Relaxed point defects in TiSnO4 (P-421m)

Each is one defect in a periodic cell, named by the atoms that it adds and removes. Nearby atoms may have rearranged, and its site needn't be the most stable one. Unless it was free, the lattice is the bulk crystal's, which may come from another functional.

One O vacancy (O63Sn16Ti16), relaxed in r2SCAN:
95
Lattice="0 9.3433 -6.1889 9.3433 9.3433 -12.3779 0 -18.6866 0" pbc="T T T"
Ti 9.274 2.266 -17.85
Ti 9.329 6.998 -17.842
Ti 9.326 16.334 -17.838
O 8.402 3.211 -16.374
O 8.464 -1.436 -16.316
O 8.448 7.904 -16.311
O 8.461 12.583 -16.315
Sn 9.339 -2.341 -14.675
O 7.983 0.975 -14.653
Sn 9.334 7.006 -14.681
Sn 9.323 11.659 -14.685
O 7.887 -3.772 -14.635
O 7.9 5.552 -14.646
O 7.889 10.225 -14.63
Ti 7.146 0.138 -13.183
O 8.376 -6.094 -13.095
Ti 7.005 -4.694 -13.112
O 5.583 -3.263 -13.08
O 8.427 -1.378 -13.082
O 5.629 1.419 -13.082
O 8.457 3.306 -13.089
Ti 7.004 4.653 -13.109
O 5.577 6.059 -13.061
O 8.407 7.912 -13.073
Ti 6.932 9.267 -13.098
O 5.577 10.743 -13.073
O 7.913 -8.438 -11.7
O 6.04 -5.592 -11.695
O 7.92 -3.733 -11.695
Ti 4.809 -2.198 -11.652
O 6.112 -0.896 -11.679
O 7.963 0.955 -11.687
Ti 4.662 2.321 -11.653
O 6.087 3.733 -11.684
O 7.93 5.608 -11.679
O 6.066 8.402 -11.673
Ti 4.587 6.923 -11.639
Ti 4.655 11.662 -11.649
Sn 7.018 -9.333 -10.074
O 5.571 -7.887 -10.127
O 3.763 -6.125 -10.11
Sn 6.987 -4.673 -10.089
O 5.58 -3.209 -10.119
O 3.799 -1.428 -10.119
Sn 7.035 0.027 -10.079
O 5.569 1.44 -10.122
O 3.764 3.204 -10.119
Sn 7.007 4.667 -10.078
O 5.555 6.104 -10.111
O 3.768 7.891 -10.111
Sn 4.667 -7.012 -8.486
Sn 4.651 -2.356 -8.487
O 6.103 -0.905 -8.453
O 3.216 0.892 -8.457
Sn 4.67 2.327 -8.492
O 6.098 3.779 -8.453
Sn 4.686 7.022 -8.493
O 6.141 -10.21 -8.448
O 3.236 -8.463 -8.446
O 6.103 -5.56 -8.448
O 3.216 -3.791 -8.418
O 3.182 5.518 -8.423
O 3.744 -10.768 -6.892
Ti 2.313 -9.346 -6.923
O 0.913 -7.975 -6.906
O 3.743 -6.082 -6.875
O 0.925 -3.264 -6.875
O 3.724 -1.431 -6.872
Ti 2.318 -0.004 -6.92
O 0.97 1.449 -6.9
O 3.69 3.271 -6.91
O 0.935 6.026 -6.91
Ti 2.314 -4.693 -6.845
Ti 2.506 4.842 -6.765
O 1.415 -10.311 -5.506
O 3.274 -8.431 -5.506
O 1.364 -5.643 -5.524
O 1.397 -0.921 -5.495
O 3.273 0.922 -5.49
Ti 0.06 2.396 -5.484
O 1.433 3.768 -5.48
O 3.293 -13.058 -5.389
O 3.215 -3.792 -5.395
O 0.875 -7.949 -3.996
O 0.883 -12.588 -3.921
Sn 2.334 -9.364 -3.901
O 0.868 -3.244 -3.93
Sn 2.331 -0.001 -3.889
O 0.904 1.453 -3.937
Sn 2.305 -14.046 -3.814
Sn 2.177 -4.831 -3.779
Sn 0.201 -6.807 -2.362
O 1.448 -10.248 -2.259
O 1.443 -0.909 -2.264
O 1.42 -14.931 -2.21
